Relaxed structures from a DFT study of Ga in place of Zn at the 180° domain wall on (21-30) in wurtzite ZnO

They can include metastable forms and reference structures, such as a clean host or a free molecule. Learned potentials proposed many of the starting structures, and made any amorphous part.

The defect with the wall at one place (GaO108Zn107, charge +1), relaxed in r2SCAN+rVV10:
216
Lattice="10.3901 0 0 0 8.5351 0 -0.0003 3.0373 28.6637" pbc="T T T"
O 2.871 0.243 0.391
O 8.066 0.243 0.393
Zn 4.9 0.252 0.398
Zn 10.095 0.252 0.398
O 0.274 2.063 0.755
Zn 2.302 2.052 0.758
O 5.47 2.062 0.755
Zn 7.498 2.052 0.76
O 2.872 5.737 1.465
Zn 4.898 5.738 1.474
O 8.068 5.737 1.467
Zn 10.093 5.737 1.475
O 0.297 7.563 1.799
Zn 2.271 7.558 1.784
O 5.492 7.563 1.798
Zn 7.466 7.559 1.786
O 2.894 2.686 2.506
Zn 4.865 2.685 2.495
O 8.089 2.686 2.509
Zn 10.06 2.684 2.496
Zn 2.269 4.513 2.848
O 0.297 4.509 2.866
O 5.493 4.509 2.864
Zn 7.465 4.513 2.852
O 2.892 8.173 3.558
Zn 4.862 8.176 3.554
O 8.087 8.173 3.561
Zn 10.057 8.175 3.556
O 0.294 1.466 3.918
Zn 2.266 1.463 3.906
O 5.49 1.467 3.916
Zn 7.461 1.464 3.91
O 2.892 5.121 4.621
Zn 4.863 5.122 4.615
O 8.087 5.121 4.626
Zn 10.057 5.121 4.619
O 0.294 6.951 4.97
Zn 2.268 6.952 4.952
O 5.49 6.952 4.967
Zn 7.462 6.952 4.957
O 2.89 2.075 5.675
Zn 4.863 2.075 5.664
O 8.085 2.075 5.68
Zn 10.057 2.074 5.666
O 0.292 3.902 6.039
Zn 2.264 3.903 6.014
O 5.488 3.903 6.033
Zn 7.46 3.904 6.021
O 2.889 7.561 6.728
Zn 4.861 7.561 6.715
O 8.084 7.561 6.733
Zn 10.055 7.559 6.717
O 0.289 0.853 7.09
Zn 2.262 0.853 7.065
O 5.484 0.855 7.086
Zn 7.456 0.854 7.072
O 2.884 4.515 7.79
Zn 4.857 4.516 7.775
O 8.082 4.514 7.798
Zn 10.053 4.513 7.782
O 0.285 6.344 8.149
Zn 2.259 6.344 8.119
O 5.482 6.344 8.142
Zn 7.454 6.345 8.126
O 2.881 1.463 8.842
Zn 4.854 1.465 8.828
Zn 10.042 1.463 8.827
O 8.073 1.465 8.852
O 0.282 3.288 9.218
Zn 2.257 3.29 9.17
O 5.473 3.295 9.202
Zn 7.442 3.293 9.18
O 2.875 6.953 9.898
Zn 4.848 6.957 9.883
O 8.075 6.955 9.907
Zn 10.045 6.962 9.886
Zn 2.254 8.78 10.229
Zn 7.439 8.78 10.24
O 0.278 8.796 10.271
O 5.469 8.785 10.261
Zn 4.837 3.906 10.941
Zn 10.029 3.924 10.929
O 2.858 3.899 10.957
O 8.068 3.903 10.965
O 0.276 5.734 11.316
Zn 2.25 5.735 11.286
O 5.46 5.732 11.309
Zn 7.428 5.735 11.288
O 2.856 9.394 12.013
Zn 4.836 9.391 12.006
O 8.068 9.392 12.024
Zn 10.031 9.37 12.01
Zn 2.259 2.681 12.341
Zn 7.42 2.675 12.328
O 5.467 2.69 12.371
O 0.234 2.719 12.457
Zn 10.026 6.361 13.043
O 2.856 6.334 13.066
Zn 4.834 6.344 13.057
O 8.066 6.331 13.064
O 0.276 8.167 13.431
Zn 2.252 8.165 13.412
O 5.457 8.169 13.42
Zn 7.423 8.158 13.408
O 2.851 3.293 14.111
Zn 4.83 3.297 14.123
O 8.168 3.297 14.115
Ga 10.038 3.299 14.127
O 0.242 5.034 14.452
Zn 2.268 5.124 14.476
O 5.472 5.116 14.469
Zn 7.426 5.14 14.48
O 2.876 8.779 15.173
Zn 4.858 8.787 15.192
O 8.077 8.78 15.165
Zn 10.041 8.784 15.19
O 0.23 2.139 15.444
Zn 2.33 2.062 15.514
O 5.461 2.081 15.504
Zn 7.467 2.051 15.507
O 2.843 5.729 16.215
O 8.073 5.741 16.205
Zn 4.885 5.757 16.224
Zn 10.09 5.783 16.235
Zn 7.484 7.549 16.575
O 0.283 7.582 16.561
Zn 2.32 7.55 16.587
O 5.457 7.564 16.577
O 7.541 2.683 17.347
Zn 0.311 2.706 17.397
O 2.315 2.665 17.352
Zn 5.511 2.696 17.387
Zn 2.901 4.476 17.745
O 4.923 4.501 17.719
Zn 8.101 4.492 17.74
O 10.134 4.514 17.709
O 2.339 8.166 18.431
O 7.532 8.17 18.422
Zn 0.32 8.172 18.461
Zn 5.507 8.175 18.461
O 10.105 9.998 18.743
Zn 2.941 9.986 18.773
O 4.911 10.002 18.759
Zn 8.128 9.991 18.764
Zn 0.341 5.124 19.484
O 2.311 5.115 19.47
Zn 5.535 5.121 19.48
O 7.507 5.121 19.466
Zn 2.939 6.941 19.839
O 4.91 6.944 19.828
O 10.102 6.946 19.822
Zn 8.128 6.95 19.833
Zn 0.34 10.606 20.537
O 2.31 10.604 20.517
Zn 5.539 10.608 20.544
O 7.509 10.605 20.515
Zn 2.939 3.893 20.894
O 4.909 3.899 20.874
Zn 8.13 3.897 20.89
O 10.102 3.897 20.869
Zn 0.338 7.555 21.602
O 2.308 7.553 21.584
Zn 5.535 7.556 21.605
O 7.505 7.555 21.583
Zn 2.932 9.384 21.942
O 4.905 9.386 21.93
Zn 8.127 9.386 21.942
O 10.101 9.385 21.925
Zn 0.335 4.504 22.645
O 2.306 4.506 22.635
Zn 5.531 4.506 22.649
O 7.503 4.507 22.634
Zn 2.932 6.334 23.003
O 4.904 6.334 22.993
Zn 8.127 6.335 23.002
O 10.099 6.332 22.989
Zn 0.333 9.991 23.704
O 2.306 9.991 23.694
Zn 5.528 9.992 23.707
O 7.501 9.991 23.694
Zn 2.933 3.285 24.049
O 4.904 3.286 24.043
Zn 8.128 3.285 24.049
O 10.099 3.286 24.041
Zn 0.336 6.943 24.758
O 2.306 6.941 24.753
Zn 5.531 6.944 24.761
O 7.502 6.942 24.753
Zn 2.934 8.769 25.107
O 4.905 8.771 25.105
Zn 8.129 8.769 25.108
O 10.1 8.77 25.103
Zn 0.332 3.894 25.813
O 2.305 3.898 25.802
Zn 5.527 3.894 25.815
O 7.5 3.898 25.802
Zn 2.932 5.722 26.17
O 4.904 5.721 26.16
Zn 8.127 5.722 26.171
O 10.099 5.721 26.159
Zn 0.331 9.383 26.878
O 2.305 9.38 26.866
Zn 5.527 9.384 26.879
O 7.501 9.38 26.866
Zn 2.9 11.204 27.19
O 4.926 11.205 27.199
Zn 8.095 11.204 27.191
O 10.121 11.205 27.199
O 2.329 6.344 27.912
O 7.525 6.344 27.913
Zn 0.3 6.355 27.907
Zn 5.497 6.355 27.908
Zn 2.899 8.155 28.264
O 4.927 8.164 28.273
Zn 8.094 8.156 28.266
O 10.123 8.164 28.273

The defect with the wall at one place (GaO108Zn107, charge +1), relaxed in r2SCAN+rVV10:
216
Lattice="10.3901 0 0 0 8.5351 0 -0.0003 3.0373 28.6637" pbc="T T T"
O 2.878 0.243 0.393
O 8.073 0.243 0.393
Zn 4.907 0.252 0.4
Zn 10.102 0.252 0.4
O 0.28 2.063 0.754
Zn 2.309 2.051 0.756
O 5.476 2.063 0.754
Zn 7.504 2.051 0.758
O 2.877 5.737 1.466
Zn 4.904 5.738 1.476
O 8.072 5.736 1.467
Zn 10.099 5.738 1.476
O 0.301 7.563 1.801
Zn 2.275 7.558 1.784
O 5.497 7.563 1.8
Zn 7.471 7.558 1.786
O 2.897 2.686 2.506
Zn 4.869 2.686 2.494
O 8.092 2.686 2.508
Zn 10.064 2.685 2.495
Zn 2.273 4.513 2.849
O 0.3 4.509 2.868
O 5.496 4.509 2.866
Zn 7.468 4.514 2.852
O 2.894 8.174 3.559
Zn 4.864 8.176 3.555
O 8.088 8.174 3.562
Zn 10.059 8.175 3.557
O 0.295 1.467 3.917
Zn 2.267 1.464 3.905
O 5.491 1.467 3.916
Zn 7.462 1.465 3.909
O 2.892 5.122 4.622
Zn 4.863 5.123 4.617
O 8.087 5.122 4.627
Zn 10.057 5.121 4.619
O 0.293 6.952 4.971
Zn 2.267 6.953 4.953
O 5.489 6.952 4.969
Zn 7.462 6.953 4.958
O 2.888 2.077 5.675
Zn 4.86 2.076 5.663
O 8.083 2.077 5.679
Zn 10.055 2.075 5.664
O 0.289 3.903 6.041
Zn 2.261 3.904 6.015
O 5.485 3.904 6.035
Zn 7.457 3.905 6.022
O 2.884 7.562 6.729
Zn 4.856 7.562 6.716
O 8.079 7.563 6.735
Zn 10.051 7.56 6.718
O 0.284 0.855 7.089
Zn 2.257 0.855 7.063
O 5.479 0.856 7.085
Zn 7.45 0.856 7.07
O 2.877 4.516 7.792
Zn 4.85 4.517 7.777
O 8.075 4.515 7.8
Zn 10.046 4.514 7.782
Zn 2.251 6.345 8.12
O 5.475 6.345 8.144
Zn 7.446 6.346 8.127
O 0.278 6.345 8.15
O 2.871 1.466 8.84
Zn 4.844 1.467 8.826
Zn 10.033 1.466 8.824
O 8.064 1.469 8.85
O 0.272 3.29 9.219
Zn 2.247 3.292 9.173
O 5.462 3.296 9.206
Zn 7.432 3.296 9.183
O 2.864 6.954 9.9
Zn 4.837 6.957 9.884
O 8.063 6.956 9.909
Zn 10.034 6.962 9.887
Zn 2.241 8.781 10.224
Zn 7.427 8.782 10.235
O 0.266 8.797 10.267
O 5.457 8.786 10.257
Zn 4.825 3.908 10.944
Zn 10.015 3.927 10.928
O 2.846 3.901 10.96
O 8.054 3.906 10.969
O 0.262 5.736 11.319
Zn 2.237 5.737 11.288
O 5.447 5.735 11.313
Zn 7.415 5.738 11.291
O 2.841 9.397 12.006
Zn 4.821 9.394 11.999
O 8.053 9.395 12.018
Zn 10.013 9.371 12.001
Zn 2.245 2.683 12.346
Zn 7.406 2.677 12.335
O 5.452 2.69 12.375
O 0.219 2.717 12.455
Zn 10.014 6.361 13.049
O 2.841 6.337 13.071
Zn 4.821 6.344 13.064
O 8.052 6.337 13.069
O 0.261 8.172 13.424
Zn 2.238 8.172 13.404
O 5.44 8.175 13.414
Zn 7.406 8.166 13.402
O 2.83 3.289 14.117
Zn 4.806 3.299 14.12
O 8.152 3.293 14.118
Ga 10.019 3.304 14.118
O 0.224 5.035 14.455
Zn 2.25 5.123 14.472
O 5.457 5.115 14.471
Zn 7.409 5.136 14.471
O 2.857 8.791 15.163
Zn 4.837 8.788 15.182
O 8.059 8.788 15.157
Zn 10.02 8.774 15.18
O 0.231 2.144 15.448
Zn 2.258 2.069 15.542
O 5.467 2.087 15.516
Zn 7.421 2.059 15.553
O 2.868 5.723 16.218
O 8.075 5.723 16.217
Zn 4.85 5.742 16.252
Zn 10.038 5.759 16.276
O 0.27 7.571 16.544
Zn 7.47 7.55 16.551
Zn 2.307 7.554 16.562
O 5.447 7.564 16.561
O 2.844 2.679 17.272
Zn 4.885 2.711 17.282
O 8.071 2.695 17.26
Zn 10.087 2.732 17.301
O 0.284 4.529 17.621
Zn 2.317 4.502 17.644
O 5.455 4.519 17.632
Zn 7.482 4.501 17.635
Zn 0.319 8.171 18.439
O 2.34 8.153 18.413
Zn 5.508 8.178 18.441
O 7.537 8.16 18.403
Zn 2.912 9.96 18.804
O 4.936 9.991 18.773
Zn 8.107 9.965 18.79
O 10.142 9.988 18.755
Zn 0.327 5.128 19.519
O 2.347 5.117 19.487
Zn 5.512 5.127 19.519
O 7.537 5.119 19.479
Zn 2.948 6.94 19.828
Zn 8.135 6.941 19.819
O 10.11 6.949 19.814
O 4.919 6.952 19.821
Zn 0.348 10.601 20.531
O 2.318 10.6 20.529
Zn 5.546 10.604 20.536
O 7.519 10.601 20.519
Zn 2.947 3.891 20.89
O 4.918 3.892 20.883
Zn 8.139 3.896 20.883
O 10.112 3.89 20.874
Zn 0.35 7.558 21.596
O 2.32 7.555 21.578
Zn 5.548 7.56 21.6
O 7.518 7.555 21.574
O 4.919 9.386 21.934
Zn 8.14 9.381 21.948
O 10.112 9.385 21.929
Zn 2.947 9.379 21.952
O 2.318 4.503 22.638
O 7.516 4.503 22.635
Zn 0.348 4.502 22.651
Zn 5.545 4.504 22.656
Zn 2.943 6.332 22.996
O 4.916 6.333 22.986
Zn 8.138 6.333 22.993
O 10.111 6.331 22.983
Zn 0.344 9.989 23.706
O 2.317 9.99 23.699
Zn 5.54 9.991 23.71
O 7.513 9.99 23.696
O 4.915 3.285 24.047
O 10.11 3.283 24.044
Zn 2.944 3.284 24.052
Zn 8.14 3.284 24.05
O 2.317 6.939 24.748
O 7.513 6.939 24.747
Zn 0.346 6.941 24.753
Zn 5.542 6.943 24.756
Zn 2.945 8.765 25.11
O 4.915 8.768 25.107
Zn 8.14 8.765 25.108
O 10.111 8.767 25.104
Zn 0.342 3.892 25.816
O 2.314 3.897 25.804
Zn 5.538 3.893 25.819
O 7.51 3.897 25.803
Zn 2.942 5.722 26.168
O 4.914 5.722 26.158
Zn 8.137 5.722 26.168
O 10.109 5.721 26.157
Zn 0.34 9.382 26.879
O 2.314 9.378 26.867
Zn 5.536 9.382 26.88
O 7.511 9.378 26.866
Zn 2.908 11.202 27.191
O 4.935 11.204 27.201
Zn 8.104 11.203 27.191
O 10.13 11.204 27.201
O 2.337 6.344 27.91
O 7.533 6.343 27.91
Zn 0.308 6.355 27.905
Zn 5.504 6.355 27.906
Zn 2.907 8.154 28.266
O 4.935 8.163 28.275
Zn 8.102 8.154 28.267
O 10.13 8.163 28.275
